Relaxed structures from a DFT study of the reaction Ge (adatom) + Si (top layer) → Ge (top layer) + Si (adatom) (an adatom's exchange into the top layer) on clean Si(001)-2×1, strained by +3.0% in its plane

They can include metastable forms and reference structures, such as a clean host or a free molecule. Learned potentials proposed many of the starting structures, and made any amorphous part.

A slab (GeH32Si112), relaxed in r2SCAN+rVV10 with the first 64 atoms held:
145
Lattice="15.836 0 0 0 15.836 0 0 0 22.5" pbc="T T F"
H 1.98 0.826 6
H 5.939 0.826 6
H 9.898 0.826 6
H 13.857 0.826 6
H 1.98 3.134 6
H 5.939 3.134 6
H 9.898 3.134 6
H 13.857 3.134 6
H 1.98 4.785 6
H 5.939 4.785 6
H 9.898 4.785 6
H 13.857 4.785 6
H 1.98 7.093 6
H 5.939 7.093 6
H 9.898 7.093 6
H 13.857 7.093 6
H 1.98 8.743 6
H 5.939 8.743 6
H 9.898 8.743 6
H 13.857 8.743 6
H 1.98 11.052 6
H 5.939 11.052 6
H 9.898 11.052 6
H 13.857 11.052 6
H 1.98 12.703 6
H 5.939 12.703 6
H 9.898 12.703 6
H 13.857 12.703 6
H 1.98 15.011 6
H 5.939 15.011 6
H 9.898 15.011 6
H 13.857 15.011 6
Si 1.98 1.98 6.943
Si 5.939 1.98 6.943
Si 9.898 1.98 6.943
Si 13.857 1.98 6.943
Si 1.98 5.939 6.943
Si 5.939 5.939 6.943
Si 9.898 5.939 6.943
Si 13.857 5.939 6.943
Si 1.98 9.898 6.943
Si 5.939 9.898 6.943
Si 9.898 9.898 6.943
Si 13.857 9.898 6.943
Si 1.98 13.857 6.943
Si 5.939 13.857 6.943
Si 9.898 13.857 6.943
Si 13.857 13.857 6.943
Si 0 1.98 8.273
Si 3.959 1.98 8.273
Si 7.918 1.98 8.273
Si 11.877 1.98 8.273
Si 0 5.939 8.273
Si 3.959 5.939 8.273
Si 7.918 5.939 8.273
Si 11.877 5.939 8.273
Si 0 9.898 8.273
Si 3.959 9.898 8.273
Si 7.918 9.898 8.273
Si 11.877 9.898 8.273
Si 0 13.857 8.273
Si 3.959 13.857 8.273
Si 7.918 13.857 8.273
Si 11.877 13.857 8.273
Si 3.973 0.001 9.602
Si 4.01 3.957 9.59
Si 7.915 3.967 9.614
Si 11.925 3.966 9.61
Si 15.811 3.962 9.609
Si 3.971 7.915 9.594
Si 7.87 7.92 9.607
Si 11.892 7.921 9.598
Si 15.799 7.906 9.573
Si 4.005 11.88 9.585
Si 7.894 11.876 9.602
Si 11.915 11.872 9.604
Si 15.831 11.887 9.583
Si 7.884 15.828 9.62
Si 11.89 15.831 9.608
Si 15.772 15.834 9.6
Si 1.943 0.001 10.822
Si 2.007 3.955 10.82
Si 1.952 7.912 10.819
Si 9.878 7.927 10.85
Si 2.006 11.882 10.819
Si 9.901 11.862 10.849
Si 9.931 3.993 10.871
Si 9.894 15.815 10.878
Si 5.914 0.003 11.032
Si 5.954 3.955 11.017
Si 5.903 7.913 11.022
Si 13.863 7.887 10.977
Si 5.939 11.884 11.011
Si 13.895 11.899 10.992
Si 13.824 15.831 11.044
Si 13.869 3.969 11.052
Si 1.976 1.979 12.107
Si 9.92 1.986 12.133
Si 1.975 5.934 12.104
Si 1.965 9.896 12.092
Si 9.839 9.899 12.144
Si 1.97 13.858 12.107
Si 9.939 5.983 12.168
Si 9.91 13.814 12.165
Si 13.937 9.884 12.272
Si 5.927 1.987 12.412
Si 13.859 1.98 12.425
Si 5.897 5.929 12.397
Si 13.846 5.963 12.44
Si 5.85 9.905 12.377
Si 13.857 13.841 12.431
Si 5.908 13.854 12.405
Si 11.862 9.864 13.381
Si 0.126 1.88 13.626
Si 8.038 1.924 13.599
Si 3.826 2.078 13.625
Si 11.765 2.08 13.637
Si 3.813 5.833 13.628
Si 0.125 6.035 13.615
Si 7.99 5.977 13.595
Si 0.116 9.804 13.597
Si 7.904 9.921 13.602
Si 3.789 10.004 13.616
Si 3.816 13.758 13.623
Si 8.007 13.887 13.593
Si 0.123 13.962 13.627
Si 11.761 5.99 13.707
Si 11.777 13.713 13.695
Si 2.943 0.002 14.328
Si 1.002 3.955 14.331
Si 8.951 3.977 14.331
Si 2.939 7.916 14.32
Si 0.988 11.884 14.319
Si 10.921 15.818 14.347
Si 8.709 7.968 14.598
Si 8.657 11.868 14.591
Si 11.078 8.054 14.765
Si 11.014 11.689 14.783
Si 8.688 15.822 14.79
Si 11.169 4.006 14.928
Si 0.716 7.925 14.949
Si 0.717 0.003 14.995
Si 3.226 3.954 14.99
Si 3.211 11.879 14.983
Ge 12.314 9.91 15.853

A slab (GeH32Si112), relaxed in r2SCAN+rVV10 with the first 64 atoms held:
145
Lattice="15.836 0 0 0 15.836 0 0 0 22.5" pbc="T T F"
H 1.98 0.826 6
H 5.939 0.826 6
H 9.898 0.826 6
H 13.857 0.826 6
H 1.98 3.134 6
H 5.939 3.134 6
H 9.898 3.134 6
H 13.857 3.134 6
H 1.98 4.785 6
H 5.939 4.785 6
H 9.898 4.785 6
H 13.857 4.785 6
H 1.98 7.093 6
H 5.939 7.093 6
H 9.898 7.093 6
H 13.857 7.093 6
H 1.98 8.743 6
H 5.939 8.743 6
H 9.898 8.743 6
H 13.857 8.743 6
H 1.98 11.052 6
H 5.939 11.052 6
H 9.898 11.052 6
H 13.857 11.052 6
H 1.98 12.703 6
H 5.939 12.703 6
H 9.898 12.703 6
H 13.857 12.703 6
H 1.98 15.011 6
H 5.939 15.011 6
H 9.898 15.011 6
H 13.857 15.011 6
Si 1.98 1.98 6.943
Si 5.939 1.98 6.943
Si 9.898 1.98 6.943
Si 13.857 1.98 6.943
Si 1.98 5.939 6.943
Si 5.939 5.939 6.943
Si 9.898 5.939 6.943
Si 13.857 5.939 6.943
Si 1.98 9.898 6.943
Si 5.939 9.898 6.943
Si 9.898 9.898 6.943
Si 13.857 9.898 6.943
Si 1.98 13.857 6.943
Si 5.939 13.857 6.943
Si 9.898 13.857 6.943
Si 13.857 13.857 6.943
Si 0 1.98 8.273
Si 3.959 1.98 8.273
Si 7.918 1.98 8.273
Si 11.877 1.98 8.273
Si 0 5.939 8.273
Si 3.959 5.939 8.273
Si 7.918 5.939 8.273
Si 11.877 5.939 8.273
Si 0 9.898 8.273
Si 3.959 9.898 8.273
Si 7.918 9.898 8.273
Si 11.877 9.898 8.273
Si 0 13.857 8.273
Si 3.959 13.857 8.273
Si 7.918 13.857 8.273
Si 11.877 13.857 8.273
Si 3.976 0 9.604
Si 4.013 3.958 9.591
Si 7.916 3.967 9.615
Si 11.924 3.965 9.612
Si 15.81 3.963 9.611
Si 3.971 7.915 9.596
Si 7.866 7.918 9.601
Si 11.893 7.918 9.596
Si 15.795 7.907 9.575
Si 4.008 11.88 9.586
Si 7.894 11.879 9.598
Si 11.918 11.876 9.601
Si 15.832 11.886 9.585
Si 7.885 15.827 9.62
Si 11.89 15.831 9.61
Si 15.772 15.834 9.601
Si 1.946 0.002 10.821
Si 2.008 3.958 10.819
Si 1.949 7.914 10.816
Si 9.875 7.919 10.834
Si 2.009 11.88 10.818
Si 9.904 11.875 10.839
Si 9.932 3.991 10.874
Si 9.893 15.809 10.878
Si 5.918 0 11.036
Si 5.956 3.957 11.02
Si 5.906 7.913 11.021
Si 13.859 7.89 10.982
Si 5.944 11.884 11.013
Si 13.895 11.899 10.991
Si 13.824 15.831 11.045
Si 13.867 3.972 11.055
Si 1.978 1.981 12.106
Si 9.92 1.982 12.128
Si 1.974 5.937 12.104
Si 1.965 9.896 12.094
Si 9.827 9.896 12.096
Si 1.974 13.857 12.104
Si 9.931 5.982 12.17
Si 9.911 13.815 12.176
Si 13.923 9.889 12.278
Si 5.931 1.986 12.415
Si 13.856 1.981 12.428
Si 5.909 5.931 12.402
Si 13.844 5.965 12.446
Si 5.877 9.904 12.379
Si 13.857 13.841 12.433
Si 5.918 13.851 12.414
Si 11.827 9.882 13.367
Si 0.128 1.883 13.624
Si 8.043 1.922 13.606
Si 3.827 2.081 13.625
Si 11.76 2.072 13.641
Si 3.818 5.837 13.626
Si 0.125 6.045 13.622
Si 8.002 5.994 13.606
Si 0.111 9.797 13.602
Si 7.956 9.893 13.569
Si 3.803 9.997 13.611
Si 3.819 13.753 13.624
Si 8.016 13.879 13.623
Si 0.127 13.957 13.623
Si 11.753 5.999 13.714
Si 11.777 13.719 13.701
Si 2.948 0 14.331
Si 1.003 3.965 14.334
Si 8.942 3.976 14.338
Si 2.932 7.918 14.326
Si 0.992 11.873 14.322
Si 10.929 15.817 14.386
Si 8.666 11.854 14.629
Si 8.688 7.964 14.698
Si 11.065 8.064 14.786
Si 11.033 11.695 14.799
Si 8.685 15.822 14.806
Si 11.157 4.005 14.907
Si 0.724 0.002 14.983
Si 3.228 3.959 14.987
Si 0.706 7.928 14.977
Si 3.217 11.871 14.978
Ge 12.346 9.893 15.831

A slab (GeH32Si112), relaxed in r2SCAN+rVV10 with the first 64 atoms held:
145
Lattice="15.836 0 0 0 15.836 0 0 0 22.5" pbc="T T F"
H 1.98 0.826 6
H 5.939 0.826 6
H 9.898 0.826 6
H 13.857 0.826 6
H 1.98 3.134 6
H 5.939 3.134 6
H 9.898 3.134 6
H 13.857 3.134 6
H 1.98 4.785 6
H 5.939 4.785 6
H 9.898 4.785 6
H 13.857 4.785 6
H 1.98 7.093 6
H 5.939 7.093 6
H 9.898 7.093 6
H 13.857 7.093 6
H 1.98 8.743 6
H 5.939 8.743 6
H 9.898 8.743 6
H 13.857 8.743 6
H 1.98 11.052 6
H 5.939 11.052 6
H 9.898 11.052 6
H 13.857 11.052 6
H 1.98 12.703 6
H 5.939 12.703 6
H 9.898 12.703 6
H 13.857 12.703 6
H 1.98 15.011 6
H 5.939 15.011 6
H 9.898 15.011 6
H 13.857 15.011 6
Si 1.98 1.98 6.943
Si 5.939 1.98 6.943
Si 9.898 1.98 6.943
Si 13.857 1.98 6.943
Si 1.98 5.939 6.943
Si 5.939 5.939 6.943
Si 9.898 5.939 6.943
Si 13.857 5.939 6.943
Si 1.98 9.898 6.943
Si 5.939 9.898 6.943
Si 9.898 9.898 6.943
Si 13.857 9.898 6.943
Si 1.98 13.857 6.943
Si 5.939 13.857 6.943
Si 9.898 13.857 6.943
Si 13.857 13.857 6.943
Si 0 1.98 8.273
Si 3.959 1.98 8.273
Si 7.918 1.98 8.273
Si 11.877 1.98 8.273
Si 0 5.939 8.273
Si 3.959 5.939 8.273
Si 7.918 5.939 8.273
Si 11.877 5.939 8.273
Si 0 9.898 8.273
Si 3.959 9.898 8.273
Si 7.918 9.898 8.273
Si 11.877 9.898 8.273
Si 0 13.857 8.273
Si 3.959 13.857 8.273
Si 7.918 13.857 8.273
Si 11.877 13.857 8.273
Si 15.821 0 9.598
Si 3.985 3.964 9.613
Si 7.877 3.964 9.612
Si 11.878 3.966 9.617
Si 15.778 3.958 9.596
Si 4.004 7.909 9.576
Si 7.914 7.924 9.605
Si 11.934 7.919 9.604
Si 15.826 7.915 9.594
Si 3.958 11.886 9.584
Si 7.865 11.876 9.592
Si 11.897 11.879 9.6
Si 15.781 11.879 9.588
Si 4.019 15.833 9.598
Si 7.905 15.828 9.608
Si 11.916 15.827 9.616
Si 2.012 0.002 10.819
Si 1.949 3.961 10.82
Si 2.013 7.913 10.814
Si 1.945 11.877 10.818
Si 9.873 11.865 10.822
Si 9.865 3.997 10.878
Si 9.936 7.923 10.855
Si 9.908 15.808 10.872
Si 13.884 0 11.029
Si 13.833 3.961 11.031
Si 5.941 7.895 10.984
Si 13.897 7.909 11.021
Si 5.894 11.898 10.989
Si 13.845 11.874 11.018
Si 5.967 15.832 11.036
Si 5.933 3.979 11.054
Si 1.982 1.98 12.105
Si 9.898 1.986 12.125
Si 1.986 5.939 12.107
Si 1.992 9.894 12.095
Si 9.973 9.914 12.119
Si 1.982 13.857 12.1
Si 9.894 5.973 12.192
Si 9.876 13.802 12.153
Si 5.87 9.892 12.285
Si 5.933 1.98 12.415
Si 13.862 1.976 12.414
Si 13.865 5.937 12.416
Si 13.91 9.894 12.386
Si 5.925 13.845 12.422
Si 13.883 13.85 12.404
Si 5.959 5.973 12.45
Si 7.964 9.876 13.377
Si 3.831 1.886 13.621
Si 11.757 1.888 13.612
Si 8.034 2.044 13.61
Si 0.13 2.079 13.622
Si 0.133 5.844 13.621
Si 3.839 6.049 13.622
Si 11.786 6.079 13.639
Si 3.845 9.796 13.605
Si 11.85 9.755 13.618
Si 0.153 9.989 13.61
Si 0.14 13.754 13.623
Si 11.786 13.908 13.612
Si 3.825 13.956 13.62
Si 8.052 6.045 13.714
Si 7.999 13.712 13.688
Si 1.011 0.002 14.332
Si 2.962 3.969 14.332
Si 10.966 3.993 14.319
Si 1.027 7.914 14.333
Si 11.03 11.803 14.303
Si 2.965 11.871 14.32
Si 8.919 15.79 14.335
Si 8.739 4.003 14.728
Si 8.884 8.078 14.762
Si 8.716 11.695 14.792
Si 11.142 15.808 14.903
Si 3.235 0.003 14.974
Si 0.736 3.962 14.971
Si 3.256 7.928 14.98
Si 0.742 11.867 14.969
Si 11.27 7.943 15.056
Ge 7.508 9.815 15.844

A slab (GeH32Si112), relaxed in r2SCAN+rVV10 with the first 64 atoms held:
145
Lattice="15.836 0 0 0 15.836 0 0 0 22.5" pbc="T T F"
H 1.98 0.826 6
H 5.939 0.826 6
H 9.898 0.826 6
H 13.857 0.826 6
H 1.98 3.134 6
H 5.939 3.134 6
H 9.898 3.134 6
H 13.857 3.134 6
H 1.98 4.785 6
H 5.939 4.785 6
H 9.898 4.785 6
H 13.857 4.785 6
H 1.98 7.093 6
H 5.939 7.093 6
H 9.898 7.093 6
H 13.857 7.093 6
H 1.98 8.743 6
H 5.939 8.743 6
H 9.898 8.743 6
H 13.857 8.743 6
H 1.98 11.052 6
H 5.939 11.052 6
H 9.898 11.052 6
H 13.857 11.052 6
H 1.98 12.703 6
H 5.939 12.703 6
H 9.898 12.703 6
H 13.857 12.703 6
H 1.98 15.011 6
H 5.939 15.011 6
H 9.898 15.011 6
H 13.857 15.011 6
Si 1.98 1.98 6.943
Si 5.939 1.98 6.943
Si 9.898 1.98 6.943
Si 13.857 1.98 6.943
Si 1.98 5.939 6.943
Si 5.939 5.939 6.943
Si 9.898 5.939 6.943
Si 13.857 5.939 6.943
Si 1.98 9.898 6.943
Si 5.939 9.898 6.943
Si 9.898 9.898 6.943
Si 13.857 9.898 6.943
Si 1.98 13.857 6.943
Si 5.939 13.857 6.943
Si 9.898 13.857 6.943
Si 13.857 13.857 6.943
Si 0 1.98 8.273
Si 3.959 1.98 8.273
Si 7.918 1.98 8.273
Si 11.877 1.98 8.273
Si 0 5.939 8.273
Si 3.959 5.939 8.273
Si 7.918 5.939 8.273
Si 11.877 5.939 8.273
Si 0 9.898 8.273
Si 3.959 9.898 8.273
Si 7.918 9.898 8.273
Si 11.877 9.898 8.273
Si 0 13.857 8.273
Si 3.959 13.857 8.273
Si 7.918 13.857 8.273
Si 11.877 13.857 8.273
Si 15.821 0 9.598
Si 3.987 3.964 9.613
Si 7.88 3.964 9.613
Si 11.883 3.966 9.615
Si 15.781 3.958 9.594
Si 4.001 7.909 9.573
Si 7.909 7.92 9.601
Si 11.929 7.917 9.606
Si 15.825 7.916 9.592
Si 3.959 11.887 9.584
Si 7.87 11.876 9.595
Si 11.897 11.879 9.6
Si 15.781 11.879 9.588
Si 4.018 15.833 9.596
Si 7.908 15.829 9.612
Si 11.911 15.828 9.621
Si 2.011 0.002 10.818
Si 1.952 3.962 10.821
Si 2.011 7.915 10.813
Si 1.946 11.878 10.818
Si 9.878 11.859 10.83
Si 9.871 3.995 10.877
Si 9.925 7.916 10.853
Si 9.906 15.806 10.892
Si 13.884 -0.001 11.029
Si 13.838 3.961 11.027
Si 5.937 7.9 10.978
Si 13.897 7.913 11.017
Si 5.895 11.898 10.987
Si 13.845 11.876 11.017
Si 5.965 15.829 11.032
Si 5.936 3.981 11.054
Si 1.983 1.98 12.103
Si 9.9 1.995 12.136
Si 1.987 5.941 12.105
Si 1.991 9.894 12.096
Si 9.967 9.899 12.115
Si 1.982 13.858 12.1
Si 9.896 5.967 12.191
Si 9.879 13.792 12.167
Si 5.87 9.894 12.281
Si 5.925 1.977 12.407
Si 13.871 1.979 12.409
Si 13.875 5.94 12.406
Si 5.953 5.981 12.444
Si 13.906 9.896 12.384
Si 5.926 13.845 12.421
Si 13.885 13.849 12.404
Si 7.962 9.889 13.377
Si 3.829 1.883 13.62
Si 11.772 1.901 13.614
Si 8.02 2.011 13.606
Si 0.135 2.078 13.62
Si 0.137 5.846 13.618
Si 3.837 6.054 13.622
Si 11.799 6.084 13.626
Si 3.846 9.795 13.603
Si 11.841 9.755 13.604
Si 0.15 9.991 13.609
Si 0.141 13.753 13.623
Si 11.793 13.905 13.619
Si 3.826 13.957 13.619
Si 8.043 6.094 13.711
Si 8 13.715 13.69
Si 1.012 0 14.333
Si 2.964 3.971 14.328
Si 1.028 7.918 14.332
Si 11.029 11.811 14.3
Si 2.964 11.87 14.316
Si 8.933 15.784 14.322
Si 11.042 3.997 14.362
Si 8.773 4.018 14.593
Si 8.9 8.099 14.777
Si 8.719 11.702 14.794
Si 11.157 15.815 14.904
Si 3.238 0.002 14.978
Si 0.739 3.963 14.968
Si 3.258 7.931 14.987
Si 11.285 7.942 15.046
Si 0.743 11.867 14.971
Ge 7.499 9.816 15.835

A slab (GeH32Si112), relaxed in r2SCAN+rVV10 with the first 64 atoms held:
145
Lattice="15.836 0 0 0 15.836 0 0 0 22.5" pbc="T T F"
H 1.98 0.826 6
H 5.939 0.826 6
H 9.898 0.826 6
H 13.857 0.826 6
H 1.98 3.134 6
H 5.939 3.134 6
H 9.898 3.134 6
H 13.857 3.134 6
H 1.98 4.785 6
H 5.939 4.785 6
H 9.898 4.785 6
H 13.857 4.785 6
H 1.98 7.093 6
H 5.939 7.093 6
H 9.898 7.093 6
H 13.857 7.093 6
H 1.98 8.743 6
H 5.939 8.743 6
H 9.898 8.743 6
H 13.857 8.743 6
H 1.98 11.052 6
H 5.939 11.052 6
H 9.898 11.052 6
H 13.857 11.052 6
H 1.98 12.703 6
H 5.939 12.703 6
H 9.898 12.703 6
H 13.857 12.703 6
H 1.98 15.011 6
H 5.939 15.011 6
H 9.898 15.011 6
H 13.857 15.011 6
Si 1.98 1.98 6.943
Si 5.939 1.98 6.943
Si 9.898 1.98 6.943
Si 13.857 1.98 6.943
Si 1.98 5.939 6.943
Si 5.939 5.939 6.943
Si 9.898 5.939 6.943
Si 13.857 5.939 6.943
Si 1.98 9.898 6.943
Si 5.939 9.898 6.943
Si 9.898 9.898 6.943
Si 13.857 9.898 6.943
Si 1.98 13.857 6.943
Si 5.939 13.857 6.943
Si 9.898 13.857 6.943
Si 13.857 13.857 6.943
Si 0 1.98 8.273
Si 3.959 1.98 8.273
Si 7.918 1.98 8.273
Si 11.877 1.98 8.273
Si 0 5.939 8.273
Si 3.959 5.939 8.273
Si 7.918 5.939 8.273
Si 11.877 5.939 8.273
Si 0 9.898 8.273
Si 3.959 9.898 8.273
Si 7.918 9.898 8.273
Si 11.877 9.898 8.273
Si 0 13.857 8.273
Si 3.959 13.857 8.273
Si 7.918 13.857 8.273
Si 11.877 13.857 8.273
Si 7.87 0.001 9.606
Si 11.887 -0.001 9.606
Si 4.016 3.961 9.594
Si 7.899 3.961 9.598
Si 11.925 3.96 9.6
Si 15.822 3.961 9.6
Si 3.976 7.917 9.603
Si 7.865 7.918 9.602
Si 11.892 7.921 9.6
Si 15.777 7.918 9.597
Si 4.019 11.877 9.596
Si 7.907 11.877 9.603
Si 11.934 11.877 9.6
Si 15.823 11.876 9.602
Si 3.972 15.833 9.597
Si 15.781 15.832 9.59
Si 2.012 3.959 10.82
Si 9.915 3.975 10.829
Si 1.947 7.917 10.822
Si 9.874 7.933 10.832
Si 2.013 11.876 10.822
Si 9.929 11.877 10.831
Si 1.947 15.834 10.818
Si 9.872 0.002 10.854
Si 5.959 3.961 11.028
Si 13.88 3.959 11.025
Si 5.916 7.916 11.037
Si 13.829 7.92 11.031
Si 5.965 11.876 11.031
Si 13.884 11.873 11.034
Si 5.909 15.829 11.023
Si 13.837 15.822 11.018
Si 1.979 1.977 12.101
Si 9.879 2.007 12.114
Si 1.98 5.937 12.107
Si 9.88 5.948 12.105
Si 1.978 9.896 12.105
Si 9.898 9.906 12.114
Si 1.979 13.855 12.105
Si 9.901 13.854 12.123
Si 5.917 1.972 12.395
Si 13.886 1.966 12.385
Si 5.941 5.935 12.425
Si 13.862 5.938 12.414
Si 5.935 9.9 12.418
Si 13.855 9.895 12.425
Si 13.862 13.85 12.419
Si 5.932 13.853 12.415
Si 0.133 1.874 13.618
Si 8.018 1.939 13.57
Si 11.783 2.021 13.556
Si 3.827 2.077 13.617
Si 3.832 5.835 13.624
Si 11.737 5.913 13.595
Si 0.129 6.035 13.624
Si 8.065 6.016 13.608
Si 0.129 9.797 13.623
Si 8.037 9.813 13.624
Si 3.829 9.994 13.621
Si 11.75 10.008 13.634
Si 11.763 13.73 13.632
Si 3.829 13.758 13.622
Si 8.034 13.935 13.626
Si 0.13 13.954 13.623
Si 2.948 0 14.331
Si 1.006 3.954 14.33
Si 2.952 7.913 14.332
Si 10.832 7.959 14.326
Si 1.007 11.876 14.333
Si 8.938 11.871 14.332
Si 10.884 15.805 14.268
Si 11.046 3.943 14.73
Si 8.628 3.952 14.655
Si 8.673 0.035 14.859
Si 3.233 3.955 14.982
Si 0.727 7.916 14.98
Si 8.616 7.917 14.951
Si 3.232 11.876 14.976
Si 11.164 11.872 15.012
Si 0.722 15.834 14.986
Ge 9.771 3.188 16.652

A slab (GeH32Si112), relaxed in r2SCAN+rVV10 with the first 64 atoms held:
145
Lattice="15.836 0 0 0 15.836 0 0 0 22.5" pbc="T T F"
H 1.98 0.826 6
H 5.939 0.826 6
H 9.898 0.826 6
H 13.857 0.826 6
H 1.98 3.134 6
H 5.939 3.134 6
H 9.898 3.134 6
H 13.857 3.134 6
H 1.98 4.785 6
H 5.939 4.785 6
H 9.898 4.785 6
H 13.857 4.785 6
H 1.98 7.093 6
H 5.939 7.093 6
H 9.898 7.093 6
H 13.857 7.093 6
H 1.98 8.743 6
H 5.939 8.743 6
H 9.898 8.743 6
H 13.857 8.743 6
H 1.98 11.052 6
H 5.939 11.052 6
H 9.898 11.052 6
H 13.857 11.052 6
H 1.98 12.703 6
H 5.939 12.703 6
H 9.898 12.703 6
H 13.857 12.703 6
H 1.98 15.011 6
H 5.939 15.011 6
H 9.898 15.011 6
H 13.857 15.011 6
Si 1.98 1.98 6.943
Si 5.939 1.98 6.943
Si 9.898 1.98 6.943
Si 13.857 1.98 6.943
Si 1.98 5.939 6.943
Si 5.939 5.939 6.943
Si 9.898 5.939 6.943
Si 13.857 5.939 6.943
Si 1.98 9.898 6.943
Si 5.939 9.898 6.943
Si 9.898 9.898 6.943
Si 13.857 9.898 6.943
Si 1.98 13.857 6.943
Si 5.939 13.857 6.943
Si 9.898 13.857 6.943
Si 13.857 13.857 6.943
Si 0 1.98 8.273
Si 3.959 1.98 8.273
Si 7.918 1.98 8.273
Si 11.877 1.98 8.273
Si 0 5.939 8.273
Si 3.959 5.939 8.273
Si 7.918 5.939 8.273
Si 11.877 5.939 8.273
Si 0 9.898 8.273
Si 3.959 9.898 8.273
Si 7.918 9.898 8.273
Si 11.877 9.898 8.273
Si 0 13.857 8.273
Si 3.959 13.857 8.273
Si 7.918 13.857 8.273
Si 11.877 13.857 8.273
Si 7.878 0.003 9.609
Si 11.889 0.001 9.606
Si 4.014 3.962 9.592
Si 7.896 3.961 9.596
Si 11.925 3.959 9.601
Si 15.823 3.962 9.599
Si 3.977 7.916 9.606
Si 7.864 7.917 9.601
Si 11.894 7.92 9.598
Si 15.779 7.917 9.596
Si 4.015 11.875 9.593
Si 7.907 11.877 9.605
Si 11.925 11.878 9.607
Si 15.818 11.876 9.603
Si 3.973 15.834 9.597
Si 15.783 15.832 9.589
Si 2.012 3.96 10.82
Si 9.912 3.972 10.826
Si 1.948 7.915 10.822
Si 9.876 7.923 10.824
Si 2.01 11.874 10.82
Si 1.949 15.833 10.819
Si 9.882 0.016 10.862
Si 9.922 11.879 10.851
Si 5.954 3.965 11.023
Si 13.882 3.961 11.024
Si 5.918 7.912 11.042
Si 13.832 7.918 11.028
Si 5.96 11.867 11.025
Si 13.879 11.873 11.037
Si 5.913 15.83 11.021
Si 13.842 15.821 11.014
Si 1.98 1.978 12.099
Si 9.895 2.013 12.13
Si 1.981 5.937 12.109
Si 9.876 5.943 12.094
Si 1.978 9.895 12.105
Si 9.888 9.893 12.119
Si 1.977 13.853 12.103
Si 9.907 13.87 12.139
Si 5.907 1.979 12.388
Si 13.895 1.966 12.378
Si 5.95 5.929 12.433
Si 13.864 5.939 12.414
Si 5.936 9.895 12.421
Si 13.858 9.89 12.42
Si 5.917 13.846 12.4
Si 13.864 13.855 12.42
Si 0.136 1.876 13.615
Si 8 2.015 13.574
Si 11.808 2.035 13.562
Si 3.824 2.08 13.617
Si 3.835 5.835 13.626
Si 11.736 5.916 13.593
Si 0.129 6.038 13.627
Si 8.08 6.015 13.618
Si 0.129 9.792 13.625
Si 8.034 9.79 13.634
Si 3.828 9.991 13.621
Si 11.752 9.981 13.622
Si 3.824 13.753 13.62
Si 11.764 13.775 13.635
Si 8.011 13.895 13.603
Si 0.131 13.954 13.622
Si 2.949 0 14.323
Si 1.005 3.957 14.329
Si 2.948 7.911 14.331
Si 10.815 7.945 14.335
Si 1.004 11.873 14.33
Si 8.928 11.85 14.322
Si 11.011 0.012 14.446
Si 8.719 0.043 14.679
Si 8.626 3.978 14.731
Si 11.135 3.947 14.775
Si 11.152 11.873 14.945
Si 0.726 -0.001 14.982
Si 3.231 3.956 14.984
Si 0.724 7.915 14.992
Si 8.598 7.905 14.997
Si 3.229 11.872 14.976
Ge 9.832 2.985 16.539
